Relaxed point defects in Bi4Si3O12 (I-43d)

Each is one defect in a periodic cell, named by the atoms that it adds and removes. Nearby atoms may have rearranged, and its site needn't be the most stable one. Unless it was free, the lattice is the bulk crystal's, which may come from another functional.

One interstitial Zn atom (Bi16O48Si12Zn, charge +2), loosely relaxed in r2SCAN:
77
Lattice="0 0 -10.3117 0 10.3117 0 10.3117 0 0" pbc="T T T"
O 8.979 8.195 -9.979
O 9.079 2.229 -9.899
O 1.236 7.261 -9.855
Bi 0.959 0.936 -9.658
O 1.415 3.002 -9.653
Bi 9.464 4.353 -9.502
O 3.231 4.776 -9.105
O 7.534 0.324 -9.027
O 7.35 4.502 -8.961
Si 10.215 7.722 -9.03
O 2.973 0.678 -8.932
Bi 6.786 8.394 -8.672
Bi 3.397 6.87 -8.607
O 5.573 6.364 -8.401
O 4.761 9.129 -8.441
O 9.68 6.479 -8.129
O 0.212 9.037 -8.072
Si 3.868 10.308 -7.753
Zn 9.023 10.307 -7.75
Si 6.473 5.152 -7.75
O 0.201 1.277 -7.425
O 9.702 3.843 -7.377
O 4.761 1.178 -7.072
O 5.568 3.946 -7.097
Bi 3.4 3.436 -6.889
Bi 6.779 1.917 -6.828
O 2.986 9.62 -6.567
Si 10.214 2.595 -6.47
O 7.352 5.801 -6.538
O 7.532 9.99 -6.474
O 3.231 5.535 -6.389
Bi 9.466 5.959 -6.004
O 1.417 7.31 -5.839
Bi 0.963 9.379 -5.838
O 1.236 3.043 -5.638
O 9.08 8.086 -5.614
O 8.967 2.145 -5.523
Si 2.62 6.424 -5.164
Si 7.833 9.031 -5.159
O 6.317 1.903 -4.755
O 3.917 3.204 -4.77
O 6.497 8.203 -4.712
O 3.822 7.329 -4.538
Bi 6.036 6.041 -4.323
Bi 4.338 9.445 -4.305
O 1.952 5.543 -3.967
Si 5.119 2.578 -3.863
O 8.348 9.939 -3.914
O 8.142 5.81 -3.804
O 2.164 9.655 -3.801
Bi 1.71 3.423 -3.473
Bi 8.572 1.753 -3.394
O 0.379 1.206 -3.251
O 9.913 3.945 -3.239
O 4.505 1.351 -2.979
O 5.794 3.774 -2.987
Si 1.261 0 -2.595
Si 9.024 5.156 -2.592
O 5.782 6.526 -2.202
O 4.512 8.958 -2.205
O 9.912 6.363 -1.934
O 0.378 9.105 -1.944
Bi 8.572 8.562 -1.797
Bi 1.709 6.882 -1.709
O 2.159 0.656 -1.385
O 8.136 4.505 -1.383
O 8.333 0.373 -1.281
Si 5.119 7.726 -1.323
O 1.951 4.767 -1.215
Bi 4.334 0.868 -0.88
Bi 6.029 4.264 -0.871
O 3.82 2.982 -0.646
O 6.489 2.106 -0.468
O 3.915 7.106 -0.414
O 6.325 8.388 -0.431
Si 7.83 1.282 -0.032
Si 2.618 3.886 -0.018

One interstitial Zn atom (Bi16O48Si12Zn), loosely relaxed in r2SCAN:
77
Lattice="0 0 -10.3117 0 10.3117 0 10.3117 0 0" pbc="T T T"
Si 7.65 1.243 -10.116
O 1.231 7.162 -9.949
O 9.033 8.24 -9.925
O 1.403 2.942 -9.671
Bi 0.889 0.804 -9.445
Bi 9.459 4.21 -9.407
O 8.751 2.081 -9.24
O 6.775 0.352 -9.09
O 3.224 4.741 -9.129
O 2.981 0.484 -9.027
O 7.323 4.581 -9.032
Si 10.286 7.697 -9.05
Bi 3.398 6.869 -8.618
Bi 6.811 8.497 -8.588
O 5.531 6.377 -8.364
O 4.708 8.982 -8.26
O 9.767 6.415 -8.177
O 0.545 8.945 -8.151
Si 6.417 5.128 -7.79
Si 3.82 10.25 -7.737
O 0.748 1.344 -7.347
O 9.829 3.834 -7.346
O 5.498 3.9 -7.236
O 4.668 1.19 -7.134
Bi 6.829 1.697 -7.012
Bi 3.385 3.41 -6.966
Si 0.004 2.525 -6.481
O 3.134 5.537 -6.451
O 7.325 5.669 -6.549
O 2.903 9.665 -6.518
O 7.094 9.904 -6.447
Bi 9.456 5.969 -6.048
Bi 0.789 9.446 -6.024
O 8.899 8.086 -5.931
O 9.014 1.881 -5.788
O 1.313 7.325 -5.79
O 1.204 3.136 -5.544
Si 7.691 8.953 -5.252
Si 2.573 6.456 -5.224
O 6.299 1.924 -4.848
O 3.923 3.216 -4.821
O 3.825 7.34 -4.671
O 6.417 8.073 -4.733
Bi 5.98 5.995 -4.371
Bi 4.296 9.442 -4.385
Zn 8.094 1.419 -4.135
O 2.045 5.58 -3.958
O 8.268 9.795 -3.994
Si 5.127 2.567 -3.914
O 8.124 5.933 -3.869
O 2.187 9.601 -3.818
Bi 1.852 3.469 -3.522
O 10.014 4.164 -3.276
O 0.574 1.263 -3.222
O 4.47 1.365 -3.03
O 5.733 3.78 -3.016
Si 9.022 5.319 -2.667
Si 1.354 10.29 -2.601
O 5.735 6.498 -2.238
O 4.567 8.96 -2.242
Bi 9.256 2.325 -2.069
O 9.874 6.518 -1.98
O 0.373 9.146 -1.971
Bi 1.735 6.893 -1.737
Bi 8.577 8.619 -1.746
O 8.12 4.576 -1.518
O 2.241 0.502 -1.332
Si 5.137 7.724 -1.337
O 1.939 4.766 -1.218
O 8.471 0.348 -0.894
Bi 4.317 0.826 -0.914
Bi 6.005 4.31 -0.924
O 6.652 2.213 -0.658
O 3.809 2.966 -0.663
O 3.899 7.125 -0.448
O 6.332 8.318 -0.405
Si 2.585 3.852 -0.028

One interstitial Zn atom (Bi16O48Si12Zn, charge +1, atomic moments summing to 0.8 μB), loosely relaxed in r2SCAN:
77
Lattice="0 0 -10.3117 0 10.3117 0 10.3117 0 0" pbc="T T T"
Si 7.668 1.246 -10.151
O 1.222 7.129 -9.943
O 9.037 8.258 -9.91
O 1.332 2.927 -9.836
Bi 0.891 0.797 -9.453
O 8.84 2.13 -9.433
Bi 9.485 4.309 -9.4
O 6.859 0.372 -9.063
O 3.147 4.716 -9.108
O 2.986 0.525 -9.015
O 7.347 4.56 -9.001
Si 10.293 7.701 -9.043
Bi 3.395 6.852 -8.614
Bi 6.809 8.486 -8.584
O 5.539 6.365 -8.376
O 4.713 9.001 -8.289
O 9.744 6.434 -8.162
O 0.576 8.94 -8.156
Si 6.425 5.127 -7.776
Si 3.82 10.252 -7.741
O 0.761 1.37 -7.363
O 9.868 3.852 -7.365
O 5.497 3.891 -7.245
O 4.678 1.185 -7.124
Bi 6.78 1.733 -7.067
Bi 3.375 3.426 -6.948
Si 0.04 2.553 -6.492
O 7.319 5.67 -6.526
O 2.913 9.657 -6.521
O 3.153 5.547 -6.432
O 7.114 9.957 -6.387
Bi 9.449 5.977 -6.03
Bi 0.802 9.444 -6.03
O 8.891 8.081 -5.929
O 9.045 1.95 -5.777
O 1.31 7.33 -5.792
O 1.229 3.144 -5.534
Si 2.559 6.455 -5.21
Si 7.682 8.931 -5.245
O 6.311 1.979 -4.858
O 3.937 3.253 -4.787
O 6.405 8.067 -4.728
O 3.791 7.331 -4.601
Bi 4.274 9.434 -4.363
Zn 8.041 1.269 -4.34
Bi 5.981 5.99 -4.349
O 1.982 5.569 -3.971
O 8.284 9.748 -3.961
Si 5.139 2.584 -3.893
O 8.134 5.913 -3.843
O 2.151 9.679 -3.838
Bi 1.874 3.476 -3.5
O 9.996 4.104 -3.221
O 0.483 1.273 -3.118
O 4.504 1.36 -3.026
O 5.779 3.774 -2.987
Si 9.027 5.303 -2.637
Si 1.326 10.288 -2.575
Bi 9.111 2.307 -2.164
O 5.766 6.497 -2.211
O 4.549 8.949 -2.224
O 0.376 9.116 -1.958
O 9.892 6.484 -1.946
Bi 1.757 6.904 -1.73
Bi 8.583 8.571 -1.727
O 8.131 4.538 -1.491
O 2.24 0.505 -1.334
O 2.003 4.778 -1.268
Si 5.139 7.72 -1.321
O 8.439 0.343 -0.967
Bi 4.316 0.816 -0.907
Bi 5.985 4.306 -0.89
O 6.633 2.192 -0.68
O 3.832 2.968 -0.65
O 3.906 7.101 -0.44
O 6.332 8.333 -0.392
Si 2.577 3.844 -0.057
